Relaxed structures: Al0.6875Ga0.3125N/In0.125Al0.875N on AlN(0001)

Each layer is strained to the substrate's lattice, and an alloy is one quasirandom cell.

A superlattice of the two layers (Al37Ga7In4N48), relaxed in r2SCAN:
96
Lattice="6.204 0 0 -3.102 5.3728 0 0 0 30.5558" pbc="T T T"
N 1.563 0.868 0.648
N 4.64 0.911 0.634
N 3.142 3.559 0.58
N -0.037 3.557 0.864
Al 0.002 1.75 1.284
Al 3.097 1.787 1.252
Al -1.576 4.476 1.322
Ga 1.58 4.471 1.32
N 0.03 1.781 3.176
N 3.062 1.808 3.151
N -1.573 4.473 3.211
N 1.561 4.433 3.251
Al 1.55 0.887 3.804
Ga 4.643 0.897 3.823
Al -0.012 3.564 3.785
Al 3.104 3.566 3.826
N 1.554 0.889 5.694
N -0.005 3.573 5.686
N 3.102 3.567 5.705
N 4.646 0.89 5.763
Al 0.005 1.788 6.297
Al 3.092 1.787 6.32
Al -1.552 4.469 6.293
Al 1.547 4.459 6.305
N 0.005 1.787 8.171
N 3.095 1.824 8.201
N -1.584 4.457 8.18
N 1.581 4.451 8.197
Ga 4.654 0.893 8.844
Ga -0.006 3.578 8.847
Al 3.106 3.58 8.83
Ga 1.548 0.887 8.857
N 3.142 3.567 10.718
N 1.548 0.894 10.816
N 4.658 0.936 10.799
N -0.035 3.563 10.794
Al 0.004 1.795 11.408
Al 3.1 1.806 11.368
Al -1.56 4.474 11.39
Ga 1.564 4.469 11.387
N 3.068 1.834 13.247
N 0.035 1.822 13.306
N 1.562 4.44 13.325
N -1.56 4.477 13.285
Al 1.573 0.897 13.878
Ga 4.632 0.907 13.897
Al -0.006 3.608 13.908
Al 3.11 3.581 13.924
N 1.684 0.844 15.747
N 4.529 0.848 15.818
N 3.107 3.58 15.835
N 0 3.731 15.79
Al -1.557 4.505 16.427
Al 1.561 4.496 16.435
In 0.016 1.791 16.51
Al 3.097 1.794 16.476
N -1.672 4.571 18.318
N 1.671 4.564 18.324
N 3.098 1.797 18.423
N 0.001 1.672 18.599
Al 3.103 3.607 19.014
Al 1.564 0.888 19.093
Al 4.639 0.887 19.085
In -0.003 3.649 19.133
N 3.104 3.587 20.943
N 1.562 0.877 21.001
N 4.643 0.877 20.996
N 0 3.58 21.232
Al 0 1.757 21.642
Al 3.103 1.796 21.589
Al -1.577 4.478 21.657
Al 1.578 4.478 21.654
N 0 1.776 23.546
N 3.103 1.806 23.476
N -1.575 4.478 23.529
N 1.577 4.479 23.528
Al 1.573 0.893 24.106
Al 4.633 0.893 24.109
Al 0.001 3.599 24.092
Al 3.102 3.573 24.146
N 1.683 0.842 25.965
N 4.524 0.841 25.97
N 3.102 3.571 26.047
N 0.002 3.724 25.982
Al -1.555 4.497 26.626
Al 1.557 4.496 26.632
In 0.003 1.783 26.703
Al 3.102 1.783 26.674
N -1.671 4.565 28.513
N 1.672 4.563 28.525
N 3.101 1.789 28.617
N 0.003 1.665 28.792
Al 3.107 3.599 29.208
Al 1.566 0.88 29.289
Al 4.639 0.886 29.285
In -0.003 3.643 29.328

A superlattice of the two layers (Al39Ga6In3N48), relaxed in r2SCAN:
96
Lattice="6.204 0 0 -3.102 5.3728 0 0 0 30.5558" pbc="T T T"
N 0.034 1.783 0.64
N 3.067 1.807 0.615
N 1.568 4.434 0.655
N -1.567 4.473 0.674
Al 0.001 3.57 1.24
Al 1.554 0.888 1.269
Ga 4.649 0.889 1.279
Al 3.103 3.569 1.28
N 1.557 0.889 3.164
N 4.649 0.887 3.228
N 0.002 3.574 3.151
N 3.102 3.569 3.167
Al 0.008 1.788 3.767
Al 3.095 1.788 3.79
Al -1.55 4.468 3.762
Al 1.551 4.459 3.78
N 0.006 1.785 5.649
N 3.097 1.823 5.679
N 1.584 4.448 5.678
N -1.584 4.453 5.658
Ga 1.55 0.884 6.34
Ga 4.654 0.891 6.329
Ga -0.005 3.576 6.331
Al 3.107 3.577 6.32
N 3.141 3.562 8.222
N 1.549 0.888 8.305
N 4.655 0.93 8.29
N -0.037 3.559 8.284
Al 0.004 1.789 8.895
Al 3.098 1.796 8.872
Al -1.556 4.47 8.894
Ga 1.557 4.466 8.891
N 0.033 1.813 10.787
N 3.065 1.815 10.763
N 1.55 4.435 10.841
N -1.553 4.473 10.802
Al 1.555 0.897 11.4
Ga 4.645 0.906 11.418
Al -0.008 3.578 11.431
Al 3.108 3.573 11.418
N 1.56 0.901 13.296
N -0.002 3.58 13.342
N 3.105 3.57 13.307
N 4.643 0.903 13.363
Al 0.007 1.774 13.921
Al -1.567 4.489 13.911
Al 1.568 4.481 13.917
Al 3.095 1.793 13.951
N 0.005 1.655 15.794
N 1.67 4.545 15.791
N -1.67 4.551 15.786
N 3.1 1.792 15.876
Al 1.541 0.891 16.478
Al 4.665 0.891 16.47
In -0.001 3.583 16.532
Al 3.103 3.596 16.47
N 1.544 0.896 18.402
N 4.662 0.897 18.398
N 3.104 3.593 18.386
N 0.001 3.584 18.641
Al 3.103 1.799 19
Al 0 1.771 19.086
Al -1.576 4.491 19.071
Al 1.577 4.492 19.068
N 3.103 1.808 20.9
N 0 1.785 20.987
N -1.573 4.488 20.954
N 1.573 4.489 20.952
Al 1.574 0.9 21.545
Al 4.63 0.9 21.546
Al 0.001 3.609 21.53
Al 3.102 3.58 21.571
N 1.68 0.848 23.412
N 4.523 0.847 23.412
N 0 3.73 23.426
N 3.101 3.577 23.484
Al 3.102 1.79 24.122
Al -1.558 4.502 24.074
Al 1.556 4.502 24.076
In -0.001 1.79 24.156
N -1.673 4.566 25.97
N 1.67 4.566 25.974
N 3.101 1.794 26.077
N -0.001 1.67 26.252
Al 1.564 0.883 26.746
Al 3.102 3.604 26.673
Al 4.638 0.884 26.75
In -0.003 3.648 26.792
N 3.103 3.583 28.619
N 1.563 0.869 28.661
N 4.64 0.872 28.669
N -0.003 3.578 28.894
Al 0.002 1.753 29.3
Al 3.098 1.788 29.269
Al -1.574 4.476 29.338
Al 1.573 4.472 29.331
